Relaxed structures from a DFT study of these cases:
- tetrakis(dimethylamido)hafnium adsorbed on a full inhibitor layer of trimethoxy(propyl)silane (bound by Si(nPr)(OMe)3 + H* → SiC5H13O2* + CH4O; 2.0 per nm²) on amorphous WO3 with 4.1 OH per nm² (a model of tungsten's native oxide)
- the reaction O-H* + Hf(NMe2)4 → O-Hf(NMe2)3* + HNMe2 (Hf(NMe2)4 = tetrakis(dimethylamido)hafnium) at a full inhibitor layer of trimethoxy(propyl)silane (bound by Si(nPr)(OMe)3 + H* → SiC5H13O2* + CH4O; 2.0 per nm²) on amorphous WO3 with 4.1 OH per nm² (a model of tungsten's native oxide)
- the reaction O-[C5H13O2Si]* + Hf(NMe2)4 → O-Hf(NMe2)3* + [C5H13O2Si]NMe2 (Hf(NMe2)4 = tetrakis(dimethylamido)hafnium) at a full inhibitor layer of trimethoxy(propyl)silane (bound by Si(nPr)(OMe)3 + H* → SiC5H13O2* + CH4O; 2.0 per nm²) on amorphous WO3 with 4.1 OH per nm² (a model of tungsten's native oxide)
- tetrakis(dimethylamido)hafnium adsorbed on a full inhibitor layer of trimethoxy(propyl)silane (bound by Si(nPr)(OMe)3 + H* → SiC5H13O2* + CH4O; 2.0 per nm²), less one molecule per cell, on amorphous WO3 with 4.1 OH per nm² (a model of tungsten's native oxide)
- the reaction O-H* + Hf(NMe2)4 → O-Hf(NMe2)3* + HNMe2 (Hf(NMe2)4 = tetrakis(dimethylamido)hafnium) at a full inhibitor layer of trimethoxy(propyl)silane (bound by Si(nPr)(OMe)3 + H* → SiC5H13O2* + CH4O; 2.0 per nm²), less one molecule per cell, on amorphous WO3 with 4.1 OH per nm² (a model of tungsten's native oxide)
- the reaction O-[C5H13O2Si]* + Hf(NMe2)4 → O-Hf(NMe2)3* + [C5H13O2Si]NMe2 (Hf(NMe2)4 = tetrakis(dimethylamido)hafnium) at a full inhibitor layer of trimethoxy(propyl)silane (bound by Si(nPr)(OMe)3 + H* → SiC5H13O2* + CH4O; 2.0 per nm²), less one molecule per cell, on amorphous WO3 with 4.1 OH per nm² (a model of tungsten's native oxide)
- the reaction Hf(NMe2)4 → HfC8H24N4(H2)* (in which the surface's O-H bond parts, with what it took from the surface in brackets; Hf(NMe2)4 = tetrakis(dimethylamido)hafnium) at a full inhibitor layer of trimethoxy(propyl)silane (bound by Si(nPr)(OMe)3 + H* → SiC5H13O2* + CH4O; 2.0 per nm²), less one molecule per cell, on amorphous WO3 with 4.1 OH per nm² (a model of tungsten's native oxide)

They can include metastable forms and reference structures, such as a clean host or a free molecule. Learned potentials proposed many of the starting structures, and made any amorphous part.

A slab (C18H54HfN4O79Si2W24), relaxed in r2SCAN+rVV10 with the first 41 atoms held:
182
Lattice="13 0 0 -6.5 11.2583 0 0 0 32.5" pbc="T T F"
O 9.265 6.312 6
O 4.03 7.802 6.834
O 5.083 1.396 6.901
O 6.802 7.093 6.996
W 8.525 6.497 7.505
O 9.619 2.319 7.848
W 5.19 7.299 7.954
O -4.59 11.031 8.09
O 8.461 4.839 8.161
O -3.351 7.589 8.39
W 5.209 1.922 8.495
O -0.436 8.037 8.541
O 4.078 3.421 8.591
O 6.772 2.964 8.651
O 0 2.267 8.779
O 4.562 5.848 8.786
O 1.914 5.646 9.039
W 8.707 3.062 9.056
O 5.324 8.605 9.173
O 6.236 0.538 9.312
O -2.498 9.727 9.434
O 3.776 1.086 9.534
O 7.17 6.813 9.628
W -1.751 8.041 9.59
W 3.143 4.679 9.686
W -3.952 10.958 9.659
O -5.116 9.355 10.006
O -2.032 6.262 10.066
O 8.383 1.628 10.191
O 9.856 3.882 10.182
O 2.038 3.284 10.321
W 0.402 2.379 10.408
O 1.269 0.734 10.642
W 6.707 8.163 10.662
O -0.513 4.042 10.75
W 7.045 0.512 11.014
O 11.819 1.503 11.228
O 2.555 7.682 11.188
O 1.342 10.29 11.179
O 3.686 5.254 11.291
O -0.996 8.367 11.286
O 5.67 9.822 11.323
W -1.931 4.939 11.454
O 5.284 7.28 11.638
O 5.366 0.206 11.737
O -3.504 10.408 11.777
O 9.237 5.74 11.991
O 7.76 7.908 12.195
W 5.112 11.238 12.214
O -0.998 6.108 12.437
W 3.577 7.047 12.378
O 7.278 1.616 12.535
O 3.229 1.709 12.619
O 3.456 11.031 12.718
O 10.62 3.767 12.802
W 3.879 0.172 12.934
O 0.658 2.92 12.91
W -0.711 8.171 13.167
W 8.756 6.796 13.342
O 1.003 8.69 13.33
O -2.704 7.689 13.407
O 3.646 8.515 13.507
O 2.398 6.096 13.565
O 12.615 0.001 13.66
O -1.378 9.706 13.655
O 7.22 5.922 13.992
O 5.288 0.944 14.232
O 4.66 5.943 14.182
W 6.816 1.86 14.347
O 6.163 3.478 14.267
O 8.649 2.816 14.423
W 2.424 9.754 14.427
O -3.715 10.946 14.516
O 1.401 11.218 14.494
W 0.744 3.291 14.599
O 9.652 5.445 14.579
O 10.934 1.811 14.739
W 10.159 3.694 14.732
O -0.558 7.167 14.813
O 2.6 3.511 14.865
O -0.921 4.066 14.882
O 8.255 8.202 14.875
H -1.315 6.597 15.025
W 3.126 5.352 15.218
O 3.976 10.483 15.35
W 6.129 5.424 15.44
H 0.514 5.891 15.379
O 0.452 1.766 15.498
O 1.111 5.119 15.527
W -4.661 9.828 15.587
W 11.784 0.507 15.652
O 1.941 8.849 15.776
O 6.675 10.399 16.042
O 4.589 4.503 16.098
H -1.271 10.705 16.227
O 7 1.798 16.254
H -0.409 9.153 16.252
O 6.143 6.851 16.385
H 7.409 3.496 16.48
O 7.333 4.474 16.499
H -2.248 7.828 16.495
O 10.035 3.657 16.599
O 3.021 6.481 16.569
H -3.756 6.982 16.882
C -0.716 10.004 16.856
H 4.672 8.401 17.127
O -3.829 9.707 17.071
C -2.729 7.161 17.206
O 11.492 0.936 17.277
O -1.975 5.954 17.252
O 0.458 10.602 17.41
Si 6.973 0.945 17.668
H -0.116 2.749 17.693
H 0.922 7.992 17.65
H -1.371 9.662 17.658
H 2.646 9.44 17.844
Si -2.592 4.591 17.918
H 9.351 0.988 18.133
H 3.666 2.976 18.079
H 0.357 4.432 18.098
N 4.515 8.47 18.133
H 4.011 10.531 18.143
H -2.741 7.656 18.18
H -0.471 7.139 18.302
O 5.569 1.386 18.377
H 5.916 3.89 18.37
C 3.569 9.573 18.409
H 6.236 9.677 18.434
C -0.151 3.53 18.452
H 6.508 7.926 18.548
C 8.466 1.373 18.646
H 8.582 2.458 18.603
H 8.36 5.735 18.553
C 0.481 7.604 18.569
H 2.289 3.881 18.738
O -1.493 3.82 18.815
C 5.814 8.731 18.784
C 3.333 3.615 18.906
Hf 3.349 6.653 18.881
N 4.135 4.815 18.989
H 3.938 0.373 19.114
C 9.03 5.043 19.071
H 6.122 5.478 19.111
C 5.541 4.55 19.156
N 1.36 6.644 19.196
H 0.27 8.463 19.231
H 0.355 3.163 19.346
H 8.406 4.191 19.347
C 4.96 0.622 19.41
H 3.357 9.585 19.476
H -0.998 10.949 19.605
H 3.387 3.022 19.832
H 5.656 8.779 19.86
C 8.451 0.922 20.111
H 5.756 4.067 20.124
H -0.168 5.534 20.139
H -2.714 6.5 20.09
H 1.746 11.105 20.169
H 10.6 0.737 20.326
H 4.934 1.209 20.331
C 9.588 5.695 20.347
C 0.769 6.052 20.379
H 7.622 1.412 20.635
H 7.899 7.008 20.705
C 9.763 1.237 20.82
H 9.973 2.309 20.787
H 1.451 5.329 20.836
N 3.754 7.281 20.809
H -2.821 4.96 20.898
H 2.071 8.544 20.938
H 0.536 6.814 21.138
H 5.461 6.101 21.162
C 8.481 6.248 21.234
H 7.79 5.454 21.53
C 2.951 8.256 21.518
C 4.837 6.84 21.66
H 3.52 9.174 21.748
H 9.742 0.922 21.866
H 5.49 7.674 21.968
H 8.878 6.703 22.143
H 2.598 7.858 22.481
H 4.455 6.384 22.588

A slab (C16H47HfN3O79Si2W24), relaxed in r2SCAN+rVV10 with the first 41 atoms held:
172
Lattice="13 0 0 -6.5 11.2583 0 0 0 32.5" pbc="T T F"
O 9.265 6.312 6
O 4.03 7.802 6.834
O 5.083 1.396 6.901
O 6.802 7.093 6.996
W 8.525 6.497 7.505
O 9.619 2.319 7.848
W 5.19 7.299 7.954
O -4.59 11.031 8.09
O 8.461 4.839 8.161
O -3.351 7.589 8.39
W 5.209 1.922 8.495
O -0.436 8.037 8.541
O 4.078 3.421 8.591
O 6.772 2.964 8.651
O 0 2.267 8.779
O 4.562 5.848 8.786
O 1.914 5.646 9.039
W 8.707 3.062 9.056
O 5.324 8.605 9.173
O 6.236 0.538 9.312
O -2.498 9.727 9.434
O 3.776 1.086 9.534
O 7.17 6.813 9.628
W -1.751 8.041 9.59
W 3.143 4.679 9.686
W -3.952 10.958 9.659
O -5.116 9.355 10.006
O -2.032 6.262 10.066
O 8.383 1.628 10.191
O 9.856 3.882 10.182
O 2.038 3.284 10.321
W 0.402 2.379 10.408
O 1.269 0.734 10.642
W 6.707 8.163 10.662
O -0.513 4.042 10.75
W 7.045 0.512 11.014
O 11.819 1.503 11.228
O 2.555 7.682 11.188
O 1.342 10.29 11.179
O 3.686 5.254 11.291
O -0.996 8.367 11.286
O 5.686 9.821 11.332
W -1.936 4.934 11.452
O 5.277 7.283 11.624
O 5.372 0.197 11.746
O -3.503 10.402 11.784
O 9.222 5.737 12.009
O 7.74 7.888 12.21
W 5.114 11.235 12.22
O -1.013 6.109 12.439
W 3.584 7.038 12.36
O 7.273 1.619 12.546
O 3.249 1.703 12.613
O 3.463 10.988 12.72
O 10.612 3.761 12.798
W 3.883 0.16 12.938
O 0.603 2.81 12.871
W -0.71 8.167 13.17
O 2.359 5.997 13.439
W 8.756 6.795 13.366
O -2.721 7.703 13.402
O 1.003 8.672 13.352
O 3.606 8.432 13.577
O -1.373 9.704 13.664
O 6.097 11.257 13.676
O 4.656 5.785 14.041
O 7.202 5.961 14.094
O 5.298 0.948 14.257
O 6.199 3.474 14.339
W 6.84 1.832 14.372
O 8.66 2.822 14.424
W 2.41 9.737 14.472
O -3.714 10.94 14.514
O 1.406 11.221 14.485
W 0.705 3.214 14.553
O 9.651 5.451 14.582
O 2.563 3.414 14.743
W 10.166 3.69 14.734
O 10.921 1.799 14.797
O -0.918 4.057 14.835
O -0.563 7.157 14.807
O 8.259 8.191 14.914
W 3.086 5.254 15.038
H -1.323 6.596 15.032
W 6.058 5.358 15.43
H 0.503 5.813 15.358
O 3.968 10.452 15.358
O 0.431 1.738 15.519
O 1.112 5.045 15.475
W -4.647 9.827 15.606
W 11.762 0.475 15.706
O 1.883 8.916 15.852
O 4.493 4.436 16.025
O 6.696 10.411 16.068
O 3.022 6.557 16.24
O 7.101 1.787 16.265
O 5.779 6.776 16.42
H -0.47 9.253 16.397
H -1.314 10.818 16.371
H 7.404 3.539 16.563
O 10.097 3.718 16.599
O 7.241 4.508 16.581
H -2.085 7.852 16.581
H -3.556 6.962 17
C -0.773 10.106 17.002
O -3.782 9.707 17.069
O 11.462 0.908 17.321
O -1.736 5.961 17.271
C -2.52 7.154 17.29
H 0.874 7.345 17.415
O 0.398 10.68 17.572
Si 7.061 1.023 17.735
H 0.589 4.426 17.83
H -1.442 9.771 17.795
H 0.389 2.649 17.901
Si -2.334 4.577 17.909
Hf 4.097 7.091 18.023
H 7.054 7.898 18.194
H 9.139 2.175 18.324
H -2.504 7.617 18.279
O 5.724 1.68 18.411
C 0.201 3.592 18.42
H 9.278 0.457 18.481
H 4.051 3.448 18.547
C 0.934 7.421 18.498
H 7.006 9.635 18.536
H 2.742 4.646 18.582
C 8.609 1.295 18.698
O -1.184 3.741 18.666
H 8.629 5.625 18.736
H 0.457 8.367 18.794
N 5.174 8.625 18.822
H 0.343 6.602 18.938
N 2.305 7.366 18.95
C 6.624 8.657 18.854
N 4.646 5.419 19.001
C 3.677 4.341 19.06
H 3.979 0.93 19.197
C 9.357 4.927 19.162
H 4.989 10.688 19.22
H 6.34 4.2 19.282
H 0.717 3.573 19.381
H 8.788 4.023 19.394
C 5.021 1.079 19.49
H 6.575 5.922 19.631
H 3.541 9.723 19.557
C 4.631 9.723 19.601
C 5.864 5.098 19.7
H 5.445 0.108 19.766
H 7.008 8.476 19.87
H 3.442 4.075 20.102
C 8.389 1.413 20.212
H -2.45 6.398 20.226
H 5.056 1.739 20.36
H 7.709 2.248 20.421
C 2.363 7.378 20.401
C -3.034 5.499 20.452
H 7.88 0.516 20.583
H 10.242 2.471 20.597
H 4.934 9.653 20.658
H 5.675 4.908 20.769
H 1.81 6.526 20.827
H 3.395 7.319 20.76
H 1.919 8.296 20.813
H 10.344 0.74 20.861
H -2.32 4.778 20.859
C 9.693 1.607 20.977
H 8.232 6.605 21.153
C 8.915 5.829 21.504
H 8.316 4.945 21.742
H 9.513 1.755 22.045
H 9.375 6.181 22.429

A slab (C10H30O79Si2W24), relaxed in r2SCAN+rVV10 with the first 41 atoms held:
145
Lattice="13 0 0 -6.5 11.2583 0 0 0 30" pbc="T T F"
O 9.265 6.312 6
O 4.03 7.802 6.834
O 5.083 1.396 6.901
O 6.802 7.093 6.995
W 8.525 6.497 7.505
O 9.619 2.319 7.848
W 5.19 7.299 7.954
O -4.59 11.031 8.09
O 8.461 4.839 8.161
O -3.351 7.589 8.39
W 5.209 1.922 8.495
O -0.436 8.037 8.541
O 4.078 3.421 8.591
O 6.772 2.964 8.651
O 0 2.267 8.779
O 4.562 5.848 8.786
O 1.914 5.646 9.039
W 8.707 3.062 9.056
O 5.324 8.605 9.173
O 6.236 0.538 9.312
O -2.498 9.727 9.434
O 3.776 1.086 9.534
O 7.17 6.813 9.628
W -1.751 8.041 9.59
W 3.143 4.679 9.686
W -3.952 10.958 9.659
O -5.116 9.355 10.006
O -2.032 6.262 10.066
O 8.383 1.628 10.191
O 9.856 3.882 10.182
O 2.038 3.284 10.321
W 0.402 2.379 10.408
O 1.269 0.734 10.642
W 6.707 8.163 10.662
O -0.513 4.042 10.75
W 7.045 0.512 11.014
O 11.819 1.503 11.228
O 2.555 7.682 11.188
O 1.342 10.29 11.179
O 3.686 5.254 11.291
O -0.996 8.367 11.286
O 5.669 9.824 11.309
W -1.93 4.948 11.437
O 5.259 7.301 11.635
O 5.387 0.169 11.758
O -3.488 10.371 11.78
O 9.235 5.724 11.969
O 7.735 7.881 12.195
W 5.098 11.233 12.201
O -1.001 6.102 12.433
W 3.574 7.049 12.38
O 7.285 1.646 12.536
O 3.241 1.662 12.576
O 3.439 11.008 12.711
O 0.586 2.649 12.777
O 10.601 3.744 12.785
W 3.884 0.136 12.94
W -0.7 8.198 13.175
W 8.791 6.791 13.333
O -2.71 7.733 13.285
O 1.021 8.795 13.295
O 2.279 6.092 13.525
O 3.601 8.48 13.555
O -1.365 9.708 13.734
O 6.08 11.231 13.654
O 4.576 5.843 14.037
O 7.227 5.917 13.995
O 5.289 0.976 14.228
W 6.8 1.914 14.347
O 2.579 3.549 14.306
O 6.135 3.525 14.261
W 0.749 3.133 14.45
W 2.382 9.804 14.408
O 7.917 0.031 14.485
O 8.687 2.886 14.538
O 9.7 5.474 14.53
O -3.71 10.917 14.522
O -0.737 4.183 14.639
W 10.238 3.714 14.689
O 11.028 1.875 14.81
H -0.725 6.245 14.779
O -0.541 7.2 14.757
O -4.688 8.155 14.876
W 2.988 5.263 15.073
O 3.961 10.522 15.316
W 6.029 5.531 15.353
O 0.529 1.68 15.461
W -4.622 9.777 15.606
W 11.808 0.461 15.689
O 1.846 8.967 15.809
O 1.323 4.509 15.969
O 6.713 10.379 16.046
O 4.393 4.635 16.075
H 2.21 7.542 16.126
O 6.955 1.859 16.233
O 2.696 6.667 16.201
O 5.982 7.017 16.173
H -1.317 10.771 16.392
H 7.138 3.612 16.548
O 10.425 3.922 16.542
H 0.599 4.976 16.465
O 7.089 4.592 16.567
H -0.433 9.253 16.565
H 4.306 1.954 16.814
H 9.064 6.453 16.984
O -3.747 9.641 17.058
C -0.752 10.15 17.094
O 11.505 0.869 17.309
O -0.663 5.498 17.384
O 0.407 10.82 17.587
Si 6.929 1.176 17.756
Si -2.193 4.958 17.774
C 4.278 1.824 17.901
C -3.394 6.35 17.931
H -0.184 7.465 17.853
H -1.408 9.876 17.922
H -2.821 7.28 18.037
H 3.722 0.914 18.14
H 9.3 1.589 18.07
H 3.763 2.684 18.332
H 1.015 6.24 18.325
C -0.05 6.464 18.262
H 7.114 7.574 18.294
O 5.585 1.765 18.459
C 8.405 1.768 18.678
H 8.299 2.858 18.734
H -0.229 3.308 19.001
H 8.003 5.327 18.957
C 8.611 6.225 19.095
O -2.125 4.172 19.186
C 7.702 7.443 19.204
H 11.44 2.188 19.343
H -0.482 6.413 19.264
H -4.714 8.353 19.359
H 1.997 10.352 19.529
H 3.632 11.005 19.543
C -1.167 3.182 19.551
H 9.161 6.083 20.028
H 7.006 7.34 20.039
C 8.613 1.189 20.087
C 2.669 11.029 20.059
H 7.67 1.213 20.643
H 9.301 1.84 20.634
H -0.97 3.284 20.619
H 2.817 10.644 21.07

A slab (C10H30O79Si2W24), relaxed in r2SCAN+rVV10 with the first 41 atoms held:
145
Lattice="13 0 0 -6.5 11.2583 0 0 0 30" pbc="T T F"
O 9.265 6.312 6
O 4.03 7.802 6.834
O 5.083 1.396 6.901
O 6.802 7.093 6.995
W 8.525 6.497 7.505
O 9.619 2.319 7.848
W 5.19 7.299 7.954
O -4.59 11.031 8.09
O 8.461 4.839 8.161
O -3.351 7.589 8.39
W 5.209 1.922 8.495
O -0.436 8.037 8.541
O 4.078 3.421 8.591
O 6.772 2.964 8.651
O 0 2.267 8.779
O 4.562 5.848 8.786
O 1.914 5.646 9.039
W 8.707 3.062 9.056
O 5.324 8.605 9.173
O 6.236 0.538 9.312
O -2.498 9.727 9.434
O 3.776 1.086 9.534
O 7.17 6.813 9.628
W -1.751 8.041 9.59
W 3.143 4.679 9.686
W -3.952 10.958 9.659
O -5.116 9.355 10.006
O -2.032 6.262 10.066
O 8.383 1.628 10.191
O 9.856 3.882 10.182
O 2.038 3.284 10.321
W 0.402 2.379 10.408
O 1.269 0.734 10.642
W 6.707 8.163 10.662
O -0.513 4.042 10.75
W 7.045 0.512 11.014
O 11.819 1.503 11.228
O 2.555 7.682 11.188
O 1.342 10.29 11.179
O 3.686 5.254 11.291
O -0.996 8.367 11.286
O 5.68 9.825 11.305
W -1.931 4.946 11.435
O 5.256 7.305 11.638
O 5.387 0.16 11.752
O -3.485 10.369 11.775
O 9.236 5.72 11.968
O 7.731 7.871 12.199
W 5.108 11.231 12.198
O -1.002 6.099 12.432
W 3.57 7.044 12.38
O 7.257 1.677 12.521
O 3.231 1.661 12.568
O 3.452 10.989 12.701
O 0.588 2.645 12.772
O 10.597 3.738 12.782
W 3.884 0.14 12.936
W -0.698 8.196 13.172
W 8.798 6.788 13.332
O -2.709 7.735 13.273
O 1.029 8.775 13.297
O 2.261 6.089 13.513
O 3.595 8.466 13.571
O -1.356 9.705 13.737
O 6.084 11.228 13.657
O 4.552 5.817 14.015
O 7.247 5.887 14.003
O 5.279 0.975 14.207
W 6.787 1.919 14.349
O 6.114 3.523 14.318
O 2.574 3.553 14.313
O 7.933 0.03 14.403
W 0.746 3.13 14.446
W 2.376 9.799 14.401
O 8.675 2.892 14.534
O 9.714 5.473 14.53
O -3.712 10.904 14.512
O -0.741 4.172 14.633
W 10.231 3.703 14.682
O 11.018 1.865 14.815
H -0.756 6.247 14.786
O -0.552 7.198 14.753
O -4.675 8.14 14.88
W 2.962 5.272 15.07
W 6.006 5.589 15.336
O 3.955 10.517 15.324
O 0.527 1.676 15.453
W -4.61 9.765 15.606
W 11.815 0.45 15.681
O 1.792 9.035 15.834
O 1.31 4.511 15.977
O 5.883 7.143 16.019
O 6.725 10.369 16.037
O 4.366 4.689 16.095
H 2.153 7.567 16.091
O 6.978 1.695 16.196
O 2.651 6.703 16.167
H 0.584 5.005 16.441
O 10.425 3.91 16.542
O 6.987 4.751 16.646
H -0.772 10.21 16.739
H 8.931 6.331 17.012
O -3.73 9.628 17.056
O -0.729 5.635 17.242
O 11.546 0.858 17.309
H 6.841 4.023 17.313
H -0.378 7.671 17.301
Si -2.188 4.993 17.727
H 8.915 0.092 17.832
Si 6.937 1.465 17.811
C -0.689 10.316 17.825
C -3.48 6.292 17.934
C -0.221 6.794 17.928
H -2.994 7.271 18.006
H 0.848 6.655 18.094
O 5.749 0.432 18.207
H 9.322 1.752 18.161
H 4.415 2.981 18.189
H 0.253 9.862 18.151
H 6.88 7.131 18.295
H -1.527 9.802 18.291
C 8.598 0.969 18.412
O 6.489 2.926 18.444
H -0.823 2.517 18.809
C 5.171 3.218 18.938
H -0.713 6.932 18.894
O -1.974 4.222 19.137
H 8.129 5.099 19.092
C 8.587 6.092 19.137
H 5.137 4.284 19.159
C 7.502 7.16 19.193
H 0.088 3.97 19.296
H 7.942 8.158 19.256
C -0.841 3.409 19.438
H 4.983 2.642 19.844
H 3.747 10.444 19.798
C 8.658 0.654 19.912
H 10.809 0.823 20.094
H 9.178 6.105 20.057
H 6.852 7.023 20.06
H 1.378 11.188 20.171
C 10.018 0.111 20.332
H 8.429 1.561 20.48
H -0.917 3.11 20.483
H 3.552 11.161 21.404

A slab (C18H54HfN4O79Si2W24), relaxed in r2SCAN+rVV10 with the first 41 atoms held:
182
Lattice="13 0 0 -6.5 11.2583 0 0 0 32.5" pbc="T T F"
O 9.265 6.312 6
O 4.03 7.802 6.834
O 5.083 1.396 6.901
O 6.802 7.093 6.996
W 8.525 6.497 7.505
O 9.619 2.319 7.848
W 5.19 7.299 7.954
O -4.59 11.031 8.09
O 8.461 4.839 8.161
O -3.351 7.589 8.39
W 5.209 1.922 8.495
O -0.436 8.037 8.541
O 4.078 3.421 8.591
O 6.772 2.964 8.651
O 0 2.267 8.779
O 4.562 5.848 8.786
O 1.914 5.646 9.039
W 8.707 3.062 9.056
O 5.324 8.605 9.173
O 6.236 0.538 9.312
O -2.498 9.727 9.434
O 3.776 1.086 9.534
O 7.17 6.813 9.628
W -1.751 8.041 9.59
W 3.143 4.679 9.686
W -3.952 10.958 9.659
O -5.116 9.355 10.006
O -2.032 6.262 10.066
O 8.383 1.628 10.191
O 9.856 3.882 10.182
O 2.038 3.284 10.321
W 0.402 2.379 10.408
O 1.269 0.734 10.642
W 6.707 8.163 10.662
O -0.513 4.042 10.75
W 7.045 0.512 11.014
O 11.819 1.503 11.228
O 2.555 7.682 11.188
O 1.342 10.29 11.179
O 3.686 5.254 11.291
O -0.996 8.367 11.286
O 5.643 9.824 11.305
W -1.937 4.944 11.424
O 5.268 7.3 11.639
O 5.351 0.127 11.704
O -3.515 10.331 11.74
O 9.243 5.713 11.943
O 7.758 7.89 12.18
W 5.079 11.234 12.195
O -1.002 6.085 12.429
W 3.583 7.06 12.378
O 3.214 1.638 12.542
O 7.266 1.522 12.58
O 0.564 2.646 12.728
O 3.425 11.023 12.742
O 10.571 3.72 12.79
W 3.882 0.115 12.873
W -0.697 8.187 13.172
W 8.788 6.773 13.311
O -2.698 7.698 13.294
O 1.024 8.826 13.305
O 2.265 6.152 13.55
O 3.622 8.505 13.535
O 6.078 11.22 13.641
O -1.373 9.678 13.745
O 7.182 5.905 13.869
O 4.563 5.835 13.982
O 5.244 0.913 14.195
O 6.117 3.488 14.195
O 2.562 3.592 14.178
W 0.743 3.133 14.397
W 2.381 9.803 14.402
O -3.743 10.809 14.416
W 6.724 1.87 14.478
O 9.641 5.428 14.515
O 7.922 0.03 14.613
O 8.659 2.822 14.617
O -0.735 4.175 14.627
W 10.205 3.674 14.666
H -0.662 6.208 14.725
O -0.515 7.172 14.747
O 11.034 1.861 14.835
O 8.284 8.074 14.859
W 2.997 5.247 15.034
W 6.044 5.493 15.262
O 3.986 10.519 15.337
O 0.555 1.665 15.391
W -4.589 9.704 15.561
W 11.861 0.433 15.658
O 1.906 8.92 15.796
H 3.407 2.116 15.856
O 1.372 4.436 15.944
O 4.422 4.584 15.999
O 6.764 10.338 16.021
O 6.015 6.952 16.14
H 2.242 7.478 16.135
H 4.297 0.643 16.229
O 2.716 6.602 16.244
O 6.637 1.906 16.318
H 7.175 3.594 16.419
O 7.203 4.577 16.394
O 10.434 3.926 16.532
H 0.651 4.857 16.486
C 3.544 1.331 16.609
H -0.251 10.655 16.643
H 2.592 0.791 16.687
H -0.897 9.041 16.961
O -3.633 9.54 16.965
H 8.676 0.681 17.165
O 11.661 0.82 17.306
H -2.625 7.227 17.404
C -0.508 9.944 17.433
O -0.515 5.26 17.478
H 8.908 6.299 17.539
H 8.73 2.329 17.796
Si -2.106 4.886 17.775
N 3.898 1.846 17.906
C -3.103 6.43 17.988
C 8.827 1.275 18.066
H 2.184 3.072 18.065
H 0.122 7.151 18.078
H -1.302 10.357 18.067
O 0.651 9.602 18.18
H 9.84 1.127 18.435
H 1.236 5.806 18.39
H 5.02 5.83 18.422
C 0.19 6.108 18.396
H 3.505 9.624 18.43
Hf 5.805 2.082 18.544
C 2.707 2.274 18.616
H 1.993 1.442 18.722
H 7.281 5.701 18.727
H 3.957 4.469 18.788
H -1.029 2.328 18.884
N 6.02 4.043 18.91
H 3.083 7.131 18.915
H 8.134 4.185 18.974
N 7.828 0.902 19.107
C 4.896 4.945 19.062
O -2.174 4.053 19.174
H -3.627 8.973 19.235
C 7.237 4.742 19.253
H 7.929 7.976 19.253
H -0.204 6.003 19.411
Si 1.396 10.389 19.378
C -3.228 6.85 19.465
C 3.18 9.861 19.45
H 2.956 2.646 19.61
C -1.186 3.123 19.614
C -4.076 8.093 19.694
H -0.233 3.629 19.8
H 3.79 10.717 19.758
H -2.228 7.019 19.881
C 2.751 7.414 19.916
H 1.674 7.577 19.862
H 9.366 6.016 20.04
H -2.245 11.127 19.952
H 4.821 5.298 20.102
H 8.157 2.654 20.289
H 7.288 4.956 20.334
H -0.533 8.512 20.3
C 8.228 1.57 20.383
H 4.539 8.492 20.422
C 3.461 8.674 20.38
N 5.15 1.713 20.455
H 9.273 1.335 20.616
H -1.534 2.688 20.552
H 2.926 6.572 20.588
C 4.36 0.551 20.799
H -4.202 8.284 20.762
O 0.614 10.178 20.798
H 3.343 0.835 21.116
H 7.583 1.239 21.189
C -0.108 9.016 21.174
H 5.877 3.448 21.389
H 3.149 8.926 21.399
C 5.283 2.563 21.615
H -1.688 11.253 21.631
H 0.541 8.318 21.709
H -0.925 9.311 21.832
H 4.299 2.899 21.982
H 5.763 2.036 22.457
